Relaxed point defects in CaBiMgTaO6 (Pc)

Each is one defect in a periodic cell, named by the atoms that it adds and removes. Nearby atoms may have rearranged, and its site needn't be the most stable one. Unless it was free, the lattice is the bulk crystal's, which may come from another functional.

O in place of one Mg atom (Bi8Ca8Mg7O49Ta8, charge +4), loosely relaxed in r2SCAN:
80
Lattice="-10.9417 0 -0.0144 -5.4542 5.685 7.849 5.4542 5.685 -7.849" pbc="T T T"
O -3.698 5.239 -6.543
O 1.66 5.388 -6.218
Ta -2.944 6.983 -5.972
Mg -0.14 4.256 -5.88
O -1.21 5.984 -5.465
O -6.755 5.948 -5.275
Bi -0.31 7.451 -4.142
Ca 2.738 4.357 -4.041
O -3.455 6.785 -4.042
O -5.05 4.065 -3.891
O 0.436 4.085 -3.908
Ca -2.764 4.512 -3.928
Bi -5.652 7.34 -3.772
O 1.802 6.645 -3.636
O -1.009 6.038 -2.486
O -1.64 8.793 -2.378
O -8.77 6.675 -2.348
O -7.22 9.113 -2.278
O -1.694 3.205 -2.247
O -7.167 3.264 -2.228
O -6.306 5.966 -2.236
Ta -0.135 4.217 -2.065
Mg -2.818 1.424 -1.953
Mg -8.204 1.464 -2.02
Ta -5.475 4.219 -2.013
Mg -2.815 7.111 -1.982
O -4.532 8.351 -1.66
O 1.099 2.795 -1.581
O -3.791 5.352 -1.6
O -9.304 5.585 -1.634
O -4.358 2.698 -1.415
O -10.002 8.609 -1.143
Bi -8.25 9.582 -0.46
Ca 0.064 1.216 -0.208
Bi -8.168 3.955 -0.097
Bi -2.829 4.136 -0.079
O -0.515 4.534 -0.12
Ca -5.56 6.848 -0.111
Ca -5.488 1.156 -0.007
O -6.007 4.421 0.004
Ca -10.894 6.816 0.034
O -2.315 7.149 -0.007
O -6.246 10.179 0.003
O -0.753 10.342 -0.025
O -2.229 1.565 0.061
O -7.761 1.694 0.053
Bi -2.87 9.699 0.092
O -7.761 7.613 0.18
O -9.22 5.432 1.543
O -9.901 2.443 1.587
O -3.82 5.366 1.621
O -4.482 8.108 1.657
Ta -2.677 1.403 1.838
O -9.96 8.123 1.777
O -4.459 2.312 1.899
Mg -10.967 4.236 1.906
Ta -2.761 7.05 1.872
Mg -10.993 9.926 1.893
Mg -5.502 4.277 1.969
Ta -8.297 7.14 2.017
O -1.76 8.748 2.179
O -12.088 5.947 2.263
O -6.672 5.944 2.339
O -7.175 2.919 2.475
O -1.761 2.984 2.452
O -7.134 8.647 2.603
Bi -5.494 7.384 3.668
Ca -8.182 4.58 3.811
Ca -2.74 4.592 3.849
O -3.166 6.964 3.847
Bi -11.04 7.321 3.778
O -10.495 4.262 3.939
O -8.847 6.86 3.947
O -5.032 3.982 4.015
O -6.556 5.974 5.491
O -11.937 6.065 5.577
Ta -10.909 4.387 5.775
Ta -5.66 4.321 5.885
O -14.8 5.426 6.258
O -9.399 5.434 6.447

O in place of one Mg atom (Bi8Ca8Mg7O49Ta8, charge -2), loosely relaxed in r2SCAN:
80
Lattice="-10.9417 0 -0.0144 -5.4542 5.685 7.849 5.4542 5.685 -7.849" pbc="T T T"
O 1.597 5.422 -6.383
O -3.908 5.463 -6.34
O -6.689 5.989 -5.452
O -1.221 5.971 -5.445
O 1.992 6.822 -4.094
O -3.415 6.884 -3.977
Bi -0.124 7.318 -3.952
O -4.96 4.037 -3.922
O 0.44 4.088 -3.891
Ca -2.709 4.597 -3.906
Bi -5.64 7.334 -3.919
Ca -8.2 4.697 -3.786
O -6.421 5.875 -2.453
O -1.065 5.952 -2.39
O -1.767 8.904 -2.353
O -7.139 3.179 -2.335
O -7.275 9.139 -2.281
O -1.782 3.219 -2.228
Mg -8.284 1.466 -1.98
Ta -5.504 4.207 -2.045
Ta -0.05 4.16 -2.005
Mg -2.778 7.123 -1.999
Ta -5.546 9.945 -1.969
O 0.912 2.531 -1.611
O -4.469 2.578 -1.593
O -9.437 5.206 -1.56
O -3.85 5.347 -1.604
O -4.538 8.291 -1.619
O 0.858 8.48 -1.47
Bi -8.406 9.669 -0.356
Ca -10.807 6.753 -0.163
Ca -5.487 1.118 -0.052
Bi -2.8 3.971 -0.085
O -6 4.45 -0.075
O -8.122 6.642 -0.071
Ca -5.214 6.676 -0.064
O -0.701 10.283 -0.067
Ca -10.93 1.126 -0.005
O -7.788 1.546 0.025
O -2.284 1.538 0.026
Bi -8.258 4.148 0.042
O -0.617 4.456 -0.041
O -2.282 7.212 0.013
Bi -2.852 9.773 -0.041
O -6.059 10.188 -0.045
O -7.186 7.722 0.257
O -9.813 8.205 1.484
O -9.919 2.506 1.627
O -4.442 2.502 1.573
O -3.81 5.436 1.563
O -9.33 5.35 1.664
O -4.447 8.131 1.651
Ta -8.314 1.402 1.88
Ta -2.826 1.438 1.923
Mg -5.521 4.23 1.938
Ta -8.261 7.139 1.947
Ta -2.728 7.146 1.907
Mg -10.987 9.945 1.93
Mg -5.562 9.929 1.944
Mg -11.023 4.245 1.96
O -7.24 3.043 2.32
O -1.783 3.057 2.346
O -6.678 5.93 2.322
O -12.119 5.967 2.339
O -1.732 8.773 2.336
O -7.16 8.667 2.627
Ca -8.263 4.562 3.823
Ca -2.753 4.595 3.829
O -8.851 6.875 3.842
Bi -5.524 7.334 3.759
O -5.037 4.179 3.93
O -3.229 6.916 3.862
Bi -11.067 7.302 3.913
O -10.559 4.186 3.982
O -6.66 5.973 5.386
O -11.956 6.062 5.554
Ta -5.624 4.326 5.773
Mg -8.264 7.109 5.858
O -14.942 5.476 6.191
O -9.358 5.393 6.28

O in place of one Mg atom (Bi8Ca8Mg7O49Ta8, charge -4), loosely relaxed in r2SCAN:
80
Lattice="-10.9417 0 -0.0144 -5.4542 5.685 7.849 5.4542 5.685 -7.849" pbc="T T T"
O 1.536 5.477 -6.588
O -4.071 5.513 -6.147
Ta -2.957 7.004 -5.873
Ta 2.598 7.023 -5.949
Mg -5.586 4.239 -5.838
O -1.204 5.986 -5.546
O -6.885 5.925 -5.185
O 1.558 6.706 -4.334
O -4.934 3.781 -3.854
O -3.168 6.927 -3.936
Bi -0.393 7.35 -3.868
O 0.504 4.112 -3.842
Ca -2.731 4.557 -3.843
Bi -5.944 7.533 -3.665
Ca -8.203 5.163 -3.278
O -7.797 7.501 -2.588
O -6.109 5.781 -2.366
O -1.683 3.148 -2.308
O -7.2 3.235 -2.253
O -1.113 5.879 -2.324
O -1.873 8.97 -2.191
Ta -5.492 4.049 -1.958
Mg -2.861 7.1 -1.968
Mg -2.732 1.455 -1.918
Ta -0.025 4.167 -1.948
O -4.673 8.33 -1.693
O 0.978 2.51 -1.638
O -3.786 5.269 -1.575
O 0.629 8.274 -1.53
O -9.488 5.296 -1.404
O -4.298 2.621 -1.347
Bi -8.222 8.826 -0.995
Ca -5.295 6.662 -0.098
Bi -2.848 9.69 -0.098
O -5.972 10.118 -0.121
Ca -10.846 1.128 -0.018
Bi -2.863 3.972 0.007
O -0.559 4.331 -0.015
O -6.025 4.386 -0.025
Ca -0.02 6.645 0.012
O -2.394 7.16 0.012
O -0.728 10.284 0.022
Ca -5.583 1.187 0.139
O -7.864 1.541 0.066
O -2.168 1.539 0.078
Bi -8.287 3.957 0.18
O -7.487 7.068 0.199
O -4.318 2.667 1.53
O -9.861 2.588 1.557
O -3.938 5.446 1.562
O -9.295 5.455 1.6
O -9.859 8.116 1.553
O -4.479 8.13 1.691
Ta -2.781 7.144 1.935
Mg -5.532 9.958 1.923
Mg -11.001 4.209 1.993
Mg -5.598 4.256 1.957
Ta -8.201 7.174 1.965
O -7.279 3.111 2.238
O -12.214 5.862 2.185
O -1.691 8.67 2.291
O -1.725 2.946 2.423
O -6.676 5.945 2.489
O -7.145 8.72 2.518
Ca -3.004 4.459 3.518
Bi -10.954 7.199 3.744
O -10.389 4.43 3.942
Ca -8.134 4.62 3.888
O -3.225 6.802 3.885
O -8.775 6.939 3.928
Bi -5.493 7.408 3.865
O -5.192 4.114 3.991
O -12.627 4.162 5.209
O -6.581 6.007 5.471
O -11.625 6.418 5.75
Ta -5.595 4.367 5.891
Ta -10.886 4.544 5.87
Mg -13.655 7.056 5.892
O -14.955 5.355 6.264
O -9.16 5.417 6.251

O in place of one Mg atom (Bi8Ca8Mg7O49Ta8, charge +1, atomic moments summing to 0.9 μB), loosely relaxed in r2SCAN:
80
Lattice="-10.9417 0 -0.0144 -5.4542 5.685 7.849 5.4542 5.685 -7.849" pbc="T T T"
O -4.01 5.497 -6.305
O 1.67 5.406 -6.229
Ta -2.957 7.01 -5.944
O -1.272 5.974 -5.521
O -6.785 5.942 -5.259
Bi -0.369 7.501 -4.07
Ca 2.733 4.377 -4.01
O -3.372 6.89 -3.977
O -5.013 4.023 -3.875
O 0.43 4.088 -3.905
Ca -2.761 4.55 -3.937
O 1.871 6.628 -3.678
Bi -5.608 7.396 -3.733
O -1.066 5.957 -2.416
O -8.735 6.648 -2.366
O -1.676 8.844 -2.408
O -7.137 3.203 -2.28
O -1.7 3.183 -2.28
O -6.283 5.938 -2.266
O -7.202 9.066 -2.284
Ta -0.154 4.219 -2.059
Mg -2.807 1.427 -1.965
Mg -8.236 1.459 -1.997
Ta -5.501 4.183 -1.987
Mg -2.793 7.123 -1.975
O -9.266 5.52 -1.694
O -4.537 8.276 -1.711
O -9.853 2.791 -1.568
O -3.794 5.335 -1.582
O -4.376 2.65 -1.417
O 0.871 8.508 -1.326
Bi -8.266 9.439 -0.389
Ca -10.832 1.181 -0.15
Bi -2.835 4.124 -0.058
O -0.529 4.533 -0.101
Ca -5.498 6.799 -0.101
Ca -5.495 1.122 0.045
O -7.78 1.639 0.041
O -6.001 4.404 0.001
Ca -10.92 6.825 -0.013
O -2.309 7.182 0.002
Bi -2.862 9.735 0.025
O -5.93 10.111 -0.038
O -0.744 10.323 -0.042
O -2.191 1.55 0.072
Bi -8.215 3.921 0.08
O -7.713 7.335 0.131
O -9.844 2.596 1.533
O -9.273 5.437 1.578
O -3.825 5.391 1.577
O -4.476 8.102 1.668
O -9.917 8.164 1.68
Ta -2.68 1.421 1.85
O -4.419 2.361 1.823
Ta -2.777 7.091 1.887
Mg -11.024 9.954 1.929
Mg -10.979 4.259 1.955
Mg -5.499 4.269 1.973
Ta -8.278 7.133 1.954
Mg -5.564 9.936 1.954
O -1.744 8.742 2.232
O -12.113 5.953 2.284
O -7.2 3.046 2.363
O -6.668 5.947 2.369
O -1.749 3.005 2.458
O -7.153 8.667 2.534
Bi -5.539 7.343 3.732
Bi -11.018 7.319 3.808
Ca -8.205 4.595 3.876
Ca -2.722 4.612 3.884
O -8.846 6.891 3.924
O -3.21 6.955 3.853
O -5.013 4.128 3.967
O -10.507 4.237 3.97
O -6.62 5.99 5.448
O -11.949 6.047 5.574
Ta -5.569 4.365 5.831
Ta -10.933 4.366 5.874
O -14.919 5.49 6.181
O -9.307 5.418 6.337

O in place of one Mg atom (Bi8Ca8Mg7O49Ta8, charge +3, atomic moments summing to 0.9 μB), loosely relaxed in r2SCAN:
80
Lattice="-10.9417 0 -0.0144 -5.4542 5.685 7.849 5.4542 5.685 -7.849" pbc="T T T"
O -3.705 5.234 -6.548
O 1.663 5.392 -6.209
Ta -2.913 6.999 -5.974
O -1.233 5.96 -5.483
O -6.725 5.944 -5.304
Ca 2.737 4.334 -4.055
Bi -0.301 7.405 -4.103
O -3.438 6.791 -4.04
O -5.04 4.071 -3.892
O 0.44 4.074 -3.9
Ca -2.751 4.527 -3.91
Bi -5.644 7.334 -3.818
O 1.943 6.586 -3.653
O -1.081 5.94 -2.431
O -1.674 8.835 -2.352
O -6.304 5.972 -2.254
O -8.721 6.675 -2.329
O -7.232 9.124 -2.262
O -1.699 3.172 -2.246
O -7.166 3.257 -2.241
Ta -0.156 4.21 -2.052
Mg -8.207 1.469 -2.018
Ta -5.486 4.219 -2.011
Mg -2.815 7.105 -1.976
Mg -2.826 1.421 -1.945
O 1.097 2.77 -1.588
O -3.816 5.355 -1.584
O -9.302 5.608 -1.62
O -4.53 8.353 -1.644
O -4.369 2.696 -1.414
O -10 8.613 -1.175
Bi -8.271 9.613 -0.434
Ca 0.076 1.201 -0.192
Bi -8.186 3.932 -0.051
Bi -2.832 4.13 -0.082
O -0.487 4.509 -0.098
Ca -5.567 6.853 -0.113
Ca -5.485 1.152 0.003
O -7.766 1.672 0.029
O -6.029 4.435 -0.002
Ca -10.904 6.812 0.029
O -2.308 7.152 -0.008
O -6.247 10.171 -0.002
O -0.745 10.343 -0.029
O -2.223 1.561 0.067
Bi -2.849 9.7 0.082
O -7.767 7.635 0.185
O -9.908 2.43 1.588
O -9.222 5.437 1.555
O -3.824 5.376 1.601
O -4.484 8.11 1.658
Ta -2.686 1.414 1.841
O -4.42 2.354 1.84
O -9.964 8.12 1.768
Mg -10.968 4.229 1.914
Ta -2.778 7.057 1.865
Mg -10.981 9.933 1.886
Mg -5.503 4.267 1.965
Ta -8.298 7.153 2.025
Mg -5.598 9.933 1.974
O -1.747 8.74 2.175
O -12.097 5.945 2.271
O -6.68 5.956 2.326
O -7.21 2.941 2.376
O -1.751 2.984 2.47
O -7.138 8.641 2.62
Bi -5.496 7.363 3.701
Ca -8.181 4.558 3.783
O -3.17 6.97 3.846
Bi -11.052 7.326 3.78
O -10.491 4.258 3.945
Ca -2.753 4.6 3.855
O -8.854 6.85 3.949
O -5.05 4.162 4.002
O -6.563 6.006 5.52
O -11.933 6.063 5.565
Ta -5.657 4.333 5.834
Ta -10.911 4.372 5.782
O -14.79 5.434 6.264
O -9.409 5.439 6.459

O in place of one Mg atom (Bi8Ca8Mg7O49Ta8, charge -3, atomic moments summing to 0.9 μB), loosely relaxed in r2SCAN:
80
Lattice="-10.9417 0 -0.0144 -5.4542 5.685 7.849 5.4542 5.685 -7.849" pbc="T T T"
O 1.606 5.42 -6.387
O -3.898 5.443 -6.316
O -1.238 5.954 -5.451
O -6.693 5.981 -5.445
O 1.994 6.813 -4.106
O -3.427 6.905 -3.97
Bi -0.14 7.304 -3.983
O -4.981 4.053 -3.921
O 0.434 4.081 -3.922
Ca -2.74 4.631 -3.886
Bi -5.637 7.34 -3.911
Ca -8.211 4.674 -3.832
O -6.4 5.888 -2.407
O -1.093 5.933 -2.417
O -1.76 8.902 -2.367
O -7.15 3.194 -2.333
O -7.249 9.107 -2.254
O -1.81 3.232 -2.193
Mg -8.272 1.477 -2.005
Ta -5.508 4.189 -2.045
Ta -0.061 4.166 -2.048
Mg -2.794 7.129 -1.98
O 0.874 2.501 -1.69
O -9.435 5.196 -1.673
O -4.447 2.6 -1.552
O -3.849 5.347 -1.607
O -4.546 8.309 -1.587
O 0.856 8.447 -1.478
Bi -8.366 9.643 -0.369
Bi -2.79 3.984 -0.129
O -6.001 4.415 -0.069
O -0.568 4.445 -0.062
Ca -10.77 6.734 -0.143
Ca -5.464 6.701 -0.122
O -6.072 10.314 -0.076
O -0.673 10.279 -0.073
Ca -10.917 1.12 -0.047
Ca -5.508 1.169 -0.045
O -7.816 1.514 0.007
O -2.269 1.542 0.026
Bi -8.28 4.288 0.008
O -8.082 6.491 0.005
O -2.208 7.206 -0.009
Bi -2.836 9.752 -0.01
O -7.02 8.099 0.635
O -9.823 8.177 1.523
O -9.953 2.475 1.635
O -4.443 2.493 1.579
O -3.836 5.451 1.55
O -4.416 8.165 1.567
O -9.347 5.341 1.723
Ta -8.329 1.412 1.855
Ta -2.818 1.441 1.919
Mg -5.514 4.226 1.934
Ta -8.217 7.131 1.924
Ta -2.774 7.129 1.855
Mg -10.983 9.942 1.919
Mg -5.598 9.883 1.921
Mg -11.029 4.226 1.954
O -7.223 3.007 2.337
O -12.118 5.95 2.301
O -1.748 8.782 2.281
O -1.788 3.058 2.363
O -6.671 5.893 2.377
O -7.175 8.621 2.844
Ca -8.262 4.558 3.818
O -3.195 6.93 3.829
Bi -11.053 7.292 3.811
Bi -5.539 7.275 3.828
O -5.014 4.164 3.927
Ca -2.723 4.613 3.862
O -8.885 6.836 3.87
O -10.566 4.156 3.978
O -6.653 5.973 5.397
O -11.951 6.064 5.485
Ta -5.601 4.296 5.776
Mg -8.278 7.105 5.848
Ta -10.976 4.298 5.88
O -14.941 5.473 6.138
O -9.344 5.391 6.279

O in place of one Ta atom (Bi8Ca8Mg8O49Ta7, charge +1, atomic moments summing to 1.8 μB), loosely relaxed in r2SCAN:
80
Lattice="-10.9417 0 -0.0144 -5.4542 5.685 7.849 5.4542 5.685 -7.849" pbc="T T T"
O -3.741 4.824 -6.54
O 1.73 5.378 -6.283
O -0.962 5.888 -5.561
O -6.58 5.984 -5.493
Ca -2.722 4.791 -4.315
Bi -0.296 7.361 -4.298
O 2.079 6.935 -3.996
O -5.045 4.137 -3.855
O 0.506 4.051 -3.868
Ca -8.162 4.593 -3.922
Bi -5.459 7.266 -3.861
O -3.436 6.851 -3.786
O -1.005 6.02 -2.426
O -1.745 3.275 -2.293
O -6.563 5.986 -2.338
O -1.69 8.855 -2.31
O -7.193 3.212 -2.193
O -7.311 8.979 -2.191
Ta -5.478 4.242 -1.956
Ta -0.112 4.263 -2.037
Mg -8.319 7.115 -2.042
Mg -2.828 1.449 -1.935
Mg -2.791 7.074 -1.932
O 0.941 2.624 -1.597
O -4.565 8.367 -1.576
O -9.351 5.409 -1.549
O -4.496 2.653 -1.448
O -3.976 5.408 -1.418
O -9.866 8.451 -1.356
Bi -8.298 9.638 -0.306
Ca 0.015 1.024 -0.088
Bi -8.314 4.08 -0.108
O -2.261 1.543 0.035
Bi -2.799 3.988 -0.024
O -0.555 4.505 -0.049
O -6.15 4.573 -0.024
Ca -10.889 6.794 -0.033
Ca -5.522 6.856 -0.049
Bi -2.848 9.704 0.008
O -6.227 10.091 -0.003
O -0.687 10.149 -0.039
Ca -5.566 1.094 0.136
O -2.253 7.22 0.053
O -7.858 7.501 0.097
O -7.976 1.565 0.177
O -8.548 1.619 1.433
O -9.724 2.376 1.398
O -4.379 2.477 1.631
O -9.219 5.362 1.556
O -3.783 5.393 1.587
O -4.439 8.139 1.628
O -10.042 7.964 1.842
Ta -2.703 1.426 1.933
Mg -5.47 4.327 1.948
Mg -11.033 4.362 1.949
Ta -2.795 7.093 1.908
Mg -11.014 9.846 1.904
Mg -5.468 9.88 1.984
Ta -8.263 7.134 2.072
O -1.682 3.077 2.254
O -12.123 5.988 2.386
O -6.663 5.983 2.363
O -1.758 8.724 2.4
O -6.951 3.122 2.494
O -7.152 8.643 2.5
Ca -8.208 4.448 3.8
Ca -2.7 4.548 3.845
Bi -11.056 7.392 3.837
O -3.32 6.866 3.874
Bi -5.525 7.367 3.882
O -4.953 4.146 4.02
O -10.563 4.205 3.959
O -8.815 6.806 3.952
O -12.078 5.98 5.629
O -6.514 5.959 5.55
Ta -5.603 4.24 5.814
Ta -10.965 4.349 5.821
Mg -13.783 7.142 5.794
O -14.809 5.391 6.332
O -9.454 5.425 6.399

O in place of one Ta atom (Bi8Ca8Mg8O49Ta7, charge +3), loosely relaxed in r2SCAN:
80
Lattice="-10.9417 0 -0.0144 -5.4542 5.685 7.849 5.4542 5.685 -7.849" pbc="T T T"
O -3.751 4.845 -6.563
O 1.734 5.355 -6.281
O -0.917 5.932 -5.537
O -6.626 5.959 -5.442
Ca -2.735 4.851 -4.421
Bi -0.131 7.379 -4.339
O 1.963 6.935 -3.968
O -5.064 4.108 -3.869
O 0.525 4.067 -3.867
Ca -8.149 4.594 -3.949
Bi -5.501 7.29 -3.865
O -3.502 6.834 -3.751
O -0.852 6.19 -2.542
O -1.722 3.3 -2.334
O -6.574 5.973 -2.342
O -1.731 8.892 -2.237
O -7.304 8.987 -2.181
O -7.255 3.243 -2.108
Ta -0.142 4.311 -2.078
Mg -2.818 1.445 -1.966
Ta -5.444 4.25 -2.004
Mg -8.299 7.139 -2.016
Ta -0.16 9.912 -1.974
Mg -2.811 7.11 -1.943
O -4.572 8.392 -1.554
O -4.51 2.649 -1.478
O 1.019 2.767 -1.491
O -9.315 5.435 -1.522
O -4.015 5.408 -1.374
O -9.839 8.46 -1.296
Bi -8.316 4.069 -0.254
Bi -8.288 9.639 -0.302
Ca -10.853 1.011 -0.102
O -0.625 4.596 -0.113
O -2.233 1.491 0.001
Bi -2.809 4.024 0.025
O -6.232 4.521 0.003
Ca -10.915 6.826 -0.03
Ca -5.513 6.844 -0.049
O -2.296 7.186 0.045
Bi -2.868 9.689 -0.035
O -6.242 10.12 0.022
O -0.683 10.131 -0.024
Ca -5.638 1.127 0.091
O -7.824 7.49 0.092
O -8.094 1.872 0.287
O -9.124 5.238 1.449
O -9.931 2.415 1.503
O -8.652 1.806 1.569
O -4.402 2.421 1.636
O -3.786 5.346 1.612
O -4.452 8.107 1.664
Ta -2.679 1.367 1.84
O -10.002 7.913 1.831
Mg -11.015 4.305 1.899
Ta -2.776 7.087 1.917
Mg -11.015 9.813 1.905
Mg -5.487 4.298 1.956
Ta -8.217 7.118 2.034
Mg -5.441 9.895 1.976
O -1.717 3.057 2.203
O -12.1 5.963 2.357
O -6.618 5.964 2.391
O -1.746 8.686 2.407
O -7.16 8.639 2.476
O -6.869 3.052 2.649
Ca -8.228 4.395 3.815
Ca -2.682 4.508 3.817
Bi -11.007 7.308 3.82
Bi -5.521 7.375 3.816
O -8.798 6.741 3.914
O -3.332 6.819 3.872
O -10.599 4.248 3.958
O -4.891 3.839 4.088
O -6.434 5.948 5.506
O -12.071 6.012 5.665
Ta -10.97 4.366 5.828
Mg -13.783 7.124 5.758
O -14.793 5.404 6.345
O -9.44 5.425 6.387

O in place of one Ta atom (Bi8Ca8Mg8O49Ta7, charge -1), loosely relaxed in r2SCAN:
80
Lattice="-10.9417 0 -0.0144 -5.4542 5.685 7.849 5.4542 5.685 -7.849" pbc="T T T"
O -4.117 5.833 -6.572
O 1.663 5.423 -6.278
Mg -5.607 4.329 -5.911
O -1.179 5.793 -5.676
Ta 2.591 7.128 -5.735
O -6.711 6.04 -5.458
Bi -0.907 7.331 -4.338
Ca -2.586 4.577 -4.02
O -4.919 4.508 -3.903
Ca -8.204 4.599 -3.932
O 2.107 6.912 -3.912
O 0.452 4.112 -3.85
Bi -5.214 7.006 -3.819
O -2.984 6.814 -3.675
O -7.018 3.16 -2.588
O -1.674 3.188 -2.287
O -6.604 5.964 -2.324
O -0.913 5.946 -2.199
O -1.726 8.912 -2.232
O -7.276 8.963 -2.174
Mg -8.245 1.487 -2.061
Mg -2.847 1.44 -1.961
Ta -5.518 4.269 -1.993
Mg -8.284 7.083 -1.97
Ta -0.031 9.837 -2.024
Ta -0.017 4.254 -1.943
O 0.892 2.444 -1.796
Mg -2.713 7.044 -1.765
O -4.498 2.655 -1.591
O -4.531 8.238 -1.609
O -4.021 5.434 -1.43
O -9.912 8.327 -1.44
O -9.192 5.046 -1.338
Ca -0.149 1.092 -0.242
O -7.669 1.921 -0.239
Bi -8.222 9.686 -0.21
O -6.214 4.475 -0.059
O -5.999 10.124 -0.112
O -0.552 4.349 0.011
Ca -5.511 6.787 0.003
O -7.808 7.327 0.044
Bi -2.796 9.763 -0.027
O -0.611 10.182 -0.035
Ca -5.547 1.096 0.092
O -2.379 1.575 0.052
Bi -2.8 3.843 0.074
Ca -10.84 6.733 0.058
O -2.152 7.278 0.093
Bi -8.206 3.788 0.394
O -9.99 2.539 1.206
O -9.263 5.324 1.544
O -4.362 8.219 1.542
O -4.467 2.546 1.575
O -3.824 5.47 1.563
O -9.888 8.214 1.705
O -9.345 1.409 1.926
Ta -2.804 7.13 1.911
Mg -11.085 4.235 2.007
Mg -5.476 4.33 1.998
Ta -8.179 7.186 1.972
Mg -5.456 9.913 1.952
O -1.875 3.166 2.263
O -7.261 3.335 2.274
O -6.642 6.028 2.282
O -12.072 6.003 2.364
O -7.144 8.726 2.37
O -1.724 8.765 2.392
Bi -11.09 7.397 3.838
O -10.483 3.952 3.916
Ca -2.74 4.59 3.941
O -8.783 6.885 3.867
O -3.291 6.901 3.857
O -5.038 4.19 3.978
Ca -8.183 4.641 3.972
Bi -5.503 7.364 4.072
O -11.993 5.913 5.367
O -6.561 5.939 5.517
Ta -10.941 4.214 5.798
O -9.362 5.342 6.194
O -14.804 5.353 6.194

O in place of one Ta atom (Bi8Ca8Mg8O49Ta7, charge -3), loosely relaxed in r2SCAN:
80
Lattice="-10.9417 0 -0.0144 -5.4542 5.685 7.849 5.4542 5.685 -7.849" pbc="T T T"
O -3.978 5.224 -6.295
O 1.67 5.416 -6.296
O -1.111 5.808 -5.688
Ta 2.615 7.163 -5.714
O -6.744 5.974 -5.426
Bi -0.786 7.353 -4.366
Ca -2.718 4.715 -4.264
Bi -5.202 7.258 -3.994
O 0.451 4.08 -3.866
O -4.949 4.216 -3.898
Ca -8.2 4.62 -3.932
O 2.058 6.886 -3.911
O -3.04 6.967 -3.827
O -7.055 3.163 -2.556
O -6.596 5.918 -2.346
O -0.987 5.958 -2.278
O -7.151 8.824 -2.34
O -1.744 3.245 -2.245
O -1.7 8.907 -2.25
Ta -5.544 4.291 -2.055
Mg -2.821 1.433 -1.963
Mg -8.222 1.495 -2.035
Ta -0.012 4.304 -1.971
Mg -8.269 7.092 -1.967
Ta -0.028 9.845 -1.972
Ta -5.584 9.871 -2.01
Mg -2.731 7.068 -1.848
O 0.864 2.471 -1.745
O -4.46 8.277 -1.575
O -4.475 2.668 -1.523
O -3.994 5.436 -1.492
O -9.274 5.173 -1.449
O -9.909 8.347 -1.427
O -7.43 1.883 -0.287
Ca -0.048 1.034 -0.067
Bi -2.796 3.863 -0.128
Bi -2.883 9.767 -0.067
O -5.956 10.106 -0.089
O -0.575 4.427 -0.016
O -6.144 4.498 -0.028
Ca -10.826 6.719 -0.01
Ca -5.493 6.8 -0.038
O -7.806 7.206 0.047
O -0.673 10.158 -0.028
Ca -5.39 1.049 0.06
O -2.347 1.606 0.082
O -2.164 7.237 0.077
Bi -8.338 9.882 0.086
Bi -8.065 3.716 0.441
O -9.356 2.136 1.119
O -4.361 8.21 1.548
O -9.241 5.253 1.554
O -3.822 5.475 1.553
O -10.613 2.426 1.724
O -4.502 2.494 1.651
O -9.949 8.021 1.716
Ta -8.158 7.117 1.929
Ta -2.8 7.105 1.894
Mg -11.092 9.939 1.948
Mg -11.128 4.319 2.009
Mg -5.405 4.349 2.029
Mg -5.441 9.896 1.956
O -7.15 3.371 2.325
O -6.599 6.031 2.318
O -7.204 8.743 2.288
O -1.908 3.159 2.398
O -12.108 5.994 2.404
O -1.715 8.706 2.446
Bi -11.031 7.418 3.813
O -10.424 3.982 3.937
O -8.747 6.871 3.871
O -3.339 6.883 3.884
O -4.989 4.233 4.031
Ca -13.659 4.601 3.982
Ca -8.186 4.622 4.001
Bi -5.503 7.355 4.114
O -12.035 5.852 5.379
O -6.55 5.95 5.556
O -9.356 5.375 6.217
O -14.836 5.41 6.334

O in place of one Ta atom (Bi8Ca8Mg8O49Ta7, charge -5), loosely relaxed in r2SCAN:
80
Lattice="-10.9417 0 -0.0144 -5.4542 5.685 7.849 5.4542 5.685 -7.849" pbc="T T T"
O 1.6 5.44 -6.321
O -4.157 5.456 -5.727
Ta 2.565 7.13 -5.713
O -1.225 5.727 -5.65
O -6.837 5.885 -5.471
Bi -0.83 7.376 -4.352
Bi -5.058 6.925 -4.343
O 0.466 4.116 -3.904
Ca -8.169 4.612 -3.857
Ca -2.705 4.614 -3.906
O 2.097 6.904 -3.913
O -5.018 4.032 -3.832
O -2.93 7.055 -3.821
O -7.114 3.122 -2.372
O -7.15 8.765 -2.389
O -1.709 3.183 -2.254
O -6.637 5.832 -2.308
O -1.105 5.886 -2.331
O -1.692 8.962 -2.202
Ta -5.611 9.773 -2.055
Ta 0.027 4.322 -2.012
Mg -8.269 7.13 -1.958
Ta -5.572 4.263 -1.95
Ta 0.084 9.834 -1.922
O 0.922 2.536 -1.776
Mg -2.738 7.093 -1.848
O -4.463 2.586 -1.599
O -9.403 5.37 -1.576
O -3.923 5.4 -1.633
O -4.396 8.3 -1.451
O 0.988 8.257 -1.503
Ca -0.18 1.143 -0.231
O -7.415 1.451 -0.209
Bi -2.872 9.748 -0.156
Ca -5.194 1.028 -0.062
Bi -2.769 3.878 -0.079
O -5.92 10.113 -0.099
O -2.415 1.595 0.047
O -5.885 4.429 0.008
O -0.569 4.418 -0.033
Ca -10.803 6.705 -0.003
Ca -5.475 6.774 -0.01
O -7.771 7.181 0.038
O -0.581 10.195 -0.018
O -2.142 7.237 0.08
Bi -8.08 3.741 0.371
Bi -8.076 10.901 0.529
O -9.354 2.023 0.929
O -10.588 2.404 1.643
O -9.283 5.344 1.613
O -3.786 5.452 1.561
O -4.366 8.172 1.557
O -4.531 2.459 1.652
O -9.977 8.066 1.718
Ta -2.765 7.108 1.919
Ta -8.204 7.173 1.872
Mg -11.094 9.852 1.941
Mg -5.434 9.861 1.944
Mg -11.065 4.311 2.024
Mg -5.408 4.335 2.021
O -1.931 3.151 2.294
O -7.165 3.36 2.319
O -6.602 6.054 2.309
O -12.11 5.971 2.387
O -7.218 8.75 2.381
O -1.738 8.698 2.485
O -10.404 3.979 3.944
Ca -13.633 4.578 3.937
O -8.747 6.907 3.875
O -3.338 6.857 3.876
Bi -10.96 7.386 3.878
O -4.977 4.226 4.031
Ca -8.189 4.641 3.984
Bi -5.544 7.328 4.053
O -12.037 5.776 5.351
O -6.56 5.98 5.522
Mg -13.679 7.133 5.802
Mg -8.262 7.117 5.845
O -9.326 5.363 6.189
O -14.881 5.466 6.313
